Relaxed structures from a DFT study of these cases:
- MoO2Cl2 adsorbed on a full inhibitor layer of butanal (bound by butanal → C4H7O* + ½ H2; 5.6 per nm²) on bare TiN(100)
- the reaction MoO2Cl2 → MoO2Cl* + Cl* at a full inhibitor layer of butanal (bound by butanal → C4H7O* + ½ H2; 5.6 per nm²) on bare TiN(100)
- the reaction [C4H7O]* + MoO2Cl2 → Cl* + [C4H7O]MoO2Cl* at a full inhibitor layer of butanal (bound by butanal → C4H7O* + ½ H2; 5.6 per nm²) on bare TiN(100)
- MoO2Cl2 adsorbed on a full inhibitor layer of butanal (bound by butanal → C4H7O* + ½ H2; 5.6 per nm²), less one molecule per cell, on bare TiN(100)

They can include metastable forms and reference structures, such as a clean host or a free molecule. Learned potentials proposed many of the starting structures, and made any amorphous part.

A slab (C36Cl2H63MoN80O11Ti80, net moment 1 μB), relaxed in r2SCAN+rVV10 with the first 80 atoms held:
273
Lattice="13.3585 0 0 0 13.3585 0 0 0 27.5" pbc="T T F"
N 0 0 6
N 6.679 0 6
Ti 4.676 0.668 6
Ti 11.355 0.668 6
N 2.672 1.336 6
N 9.351 1.336 6
Ti 0.668 2.004 6
Ti 7.347 2.004 6
N 5.343 2.672 6
N 12.023 2.672 6
Ti 3.34 3.34 6
Ti 10.019 3.34 6
N 1.336 4.008 6
N 8.015 4.008 6
Ti 6.011 4.676 6
Ti 12.691 4.676 6
N 4.008 5.343 6
N 10.687 5.343 6
Ti 2.004 6.011 6
Ti 8.683 6.011 6
N 0 6.679 6
N 6.679 6.679 6
Ti 4.676 7.347 6
Ti 11.355 7.347 6
N 2.672 8.015 6
N 9.351 8.015 6
Ti 0.668 8.683 6
Ti 7.347 8.683 6
N 5.343 9.351 6
N 12.023 9.351 6
Ti 3.34 10.019 6
Ti 10.019 10.019 6
N 1.336 10.687 6
N 8.015 10.687 6
Ti 6.011 11.355 6
Ti 12.691 11.355 6
N 4.008 12.023 6
N 10.687 12.023 6
Ti 2.004 12.691 6
Ti 8.683 12.691 6
Ti 0 0 8.112
Ti 6.679 0 8.112
N 4.676 0.668 8.112
N 11.355 0.668 8.112
Ti 2.672 1.336 8.112
Ti 9.351 1.336 8.112
N 0.668 2.004 8.112
N 7.347 2.004 8.112
Ti 5.343 2.672 8.112
Ti 12.023 2.672 8.112
N 3.34 3.34 8.112
N 10.019 3.34 8.112
Ti 1.336 4.008 8.112
Ti 8.015 4.008 8.112
N 6.011 4.676 8.112
N 12.691 4.676 8.112
Ti 4.008 5.343 8.112
Ti 10.687 5.343 8.112
N 2.004 6.011 8.112
N 8.683 6.011 8.112
Ti 0 6.679 8.112
Ti 6.679 6.679 8.112
N 4.676 7.347 8.112
N 11.355 7.347 8.112
Ti 2.672 8.015 8.112
Ti 9.351 8.015 8.112
N 0.668 8.683 8.112
N 7.347 8.683 8.112
Ti 5.343 9.351 8.112
Ti 12.023 9.351 8.112
N 3.34 10.019 8.112
N 10.019 10.019 8.112
Ti 1.336 10.687 8.112
Ti 8.015 10.687 8.112
N 6.011 11.355 8.112
N 12.691 11.355 8.112
Ti 4.008 12.023 8.112
Ti 10.687 12.023 8.112
N 2.004 12.691 8.112
N 8.683 12.691 8.112
Ti 4.667 0.638 10.213
Ti 11.373 0.67 10.225
N 2.674 1.337 10.229
Ti 0.667 1.988 10.221
Ti 7.354 2.013 10.207
N 5.345 2.668 10.245
N 12.024 2.676 10.233
Ti 3.344 3.357 10.213
Ti 10.018 3.366 10.211
N 1.333 4.007 10.244
N 8.017 4.017 10.235
Ti 6.018 4.696 10.219
Ti 12.687 4.683 10.219
Ti 2.025 6.015 10.218
Ti 8.688 6.032 10.238
N 13.356 6.685 10.242
Ti 4.692 7.338 10.235
Ti 11.323 7.355 10.229
Ti 0.647 8.691 10.224
Ti 7.35 8.674 10.249
Ti 3.368 10.025 10.224
Ti 10.016 9.99 10.239
N 1.338 10.682 10.235
Ti 6.013 11.325 10.221
Ti 12.683 11.364 10.231
N 10.682 12.018 10.241
Ti 1.988 12.688 10.221
Ti 8.68 12.669 10.221
N 6.68 13.351 10.228
N 0 0 10.263
N 9.359 1.336 10.252
N 4.012 5.345 10.258
N 10.688 5.352 10.262
N 6.685 6.679 10.278
N 2.674 8.022 10.263
N 9.342 8.016 10.282
N 5.351 9.338 10.282
N 12.018 9.353 10.27
N 8.016 10.678 10.275
N 4.008 12.019 10.257
Ti 6.679 0.005 12.201
Ti 2.668 1.326 12.21
Ti 12.036 2.67 12.221
Ti 0.007 6.682 12.217
Ti 1.323 10.699 12.217
Ti 10.693 12.047 12.224
N 4.681 0.674 12.311
Ti 9.337 1.354 12.287
N 0.674 2.008 12.346
N 7.347 1.984 12.28
Ti 5.361 2.656 12.29
N 3.341 3.299 12.266
N 10.049 3.345 12.284
Ti 1.345 4.017 12.308
Ti 8.042 3.992 12.311
N 6.006 4.64 12.286
N 12.712 4.676 12.313
N 1.984 6.033 12.3
N 8.691 6 12.286
N 4.672 7.31 12.308
N 11.36 7.346 12.313
Ti 2.664 8.024 12.332
N 0.672 8.689 12.346
N 7.325 8.667 12.345
N 3.324 10.046 12.279
N 10.017 10.039 12.318
N 6.008 11.362 12.296
N 12.69 11.367 12.32
N 2 12.692 12.304
N 8.687 12.716 12.325
N 11.352 0.68 12.357
Ti 3.991 5.33 12.407
Ti 10.708 5.344 12.549
Ti 5.357 9.338 12.473
Ti 12.023 9.343 12.547
Ti 8.016 10.716 12.544
Ti 4.009 12.025 12.509
Ti 13.355 0.012 12.573
Ti 6.663 6.61 12.592
Ti 9.319 8.01 12.597
O 8.157 3.801 14.316
O 3.659 5.072 14.295
O 10.842 5.377 14.369
O 6.682 6.2 14.409
O 9.142 8.031 14.416
O 4.998 9.258 14.354
O 11.954 9.389 14.379
O 7.908 10.89 14.359
O 3.988 12.211 14.364
O 0.07 13.266 14.41
H 7.844 1.181 14.727
C 2.746 4.224 14.702
H 3.185 0.708 14.773
C 9.029 2.906 14.841
H 1.021 5.45 14.828
H 3.426 7.096 14.751
C 3.773 9.185 14.818
H 3.119 3.219 14.927
C 1.41 4.436 14.862
C 2.975 8.079 14.871
C 8.826 1.578 14.964
Cl 5.542 2.688 14.981
H 6.631 12.364 15.035
H 10.072 13.192 14.979
H 0.874 7.608 15.078
H 7.3 8.576 15.122
H 10.378 10.469 15.146
H 0.234 11.346 15.125
H 0.851 2.383 15.156
H 9.957 3.369 15.165
H 12.878 3.527 15.198
H 3.366 10.145 15.159
C 3.728 13.209 15.202
C 7.358 11.603 15.344
H 11.266 7.119 15.363
C 8.278 8.211 15.428
C 11.306 9.949 15.403
C 0.378 12.399 15.383
H 11.651 1.745 15.452
C 0.559 3.378 15.511
C 11.191 6.038 15.479
Mo 6.683 4.743 15.578
C 1.663 8.164 15.603
H 1.316 9.204 15.604
C 9.785 0.652 15.656
C 11.031 1.295 16.231
H 9.228 0.144 16.448
C 4.062 13.24 16.497
C 7.652 11.392 16.63
C 0.811 12.77 16.593
H 11.648 0.545 16.727
H 11.283 4.35 16.707
C 11.399 5.43 16.652
C 8.536 7.978 16.722
C 11.751 9.884 16.663
H 0.917 0.476 16.79
H 3.342 1.851 16.782
O 7.819 4.658 16.797
H 8.331 10.573 16.838
H 12.656 9.312 16.854
H 4.574 12.377 16.913
H 10.773 2.069 16.959
C 0.645 3.422 17.037
Cl 4.954 5.498 16.956
H 2.091 6.598 17.044
C 1.776 7.644 17.035
H 9.51 7.603 17.017
H 6.525 8.328 17.317
C 3.709 1.022 17.394
H 1.658 3.182 17.366
H 0.406 4.417 17.41
H 6.678 13.109 17.408
H 13.311 2.709 17.494
H 0.794 10.832 17.472
H 10.179 11.044 17.481
H 0.822 7.721 17.561
H 2.526 8.214 17.587
H 2.312 11.685 17.631
H 5.705 1.837 17.711
C 1.222 11.819 17.669
H 11.523 7.215 17.796
C 7.512 8.246 17.785
C 11.134 10.621 17.799
C 7.095 12.168 17.775
C 11.699 6.143 17.927
H 2.872 0.731 18.041
H 11.77 11.482 18.038
H 12.759 6.045 18.192
H 7.706 9.226 18.244
H 6.255 11.615 18.219
C 4.842 1.515 18.294
H 7.32 6.212 18.543
H 8.965 13.012 18.526
H 9.802 5.594 18.826
H 4.51 2.365 18.892
C 7.481 7.222 18.916
H 10.243 8.972 18.904
C 8.109 12.437 18.886
H 5.168 0.728 18.978
C 10.863 5.586 19.078
C 10.961 9.78 19.061
C 0.849 12.292 19.074
H 13.131 12.434 19.183
H 11.145 4.551 19.284
H 8.49 11.499 19.296
H 1.325 13.248 19.303
H 11.911 9.327 19.359
H 8.421 7.234 19.473
H 6.677 7.456 19.616
H 7.649 12.997 19.701
H 1.172 11.572 19.828
H 10.61 10.389 19.896
H 11.01 6.162 19.994
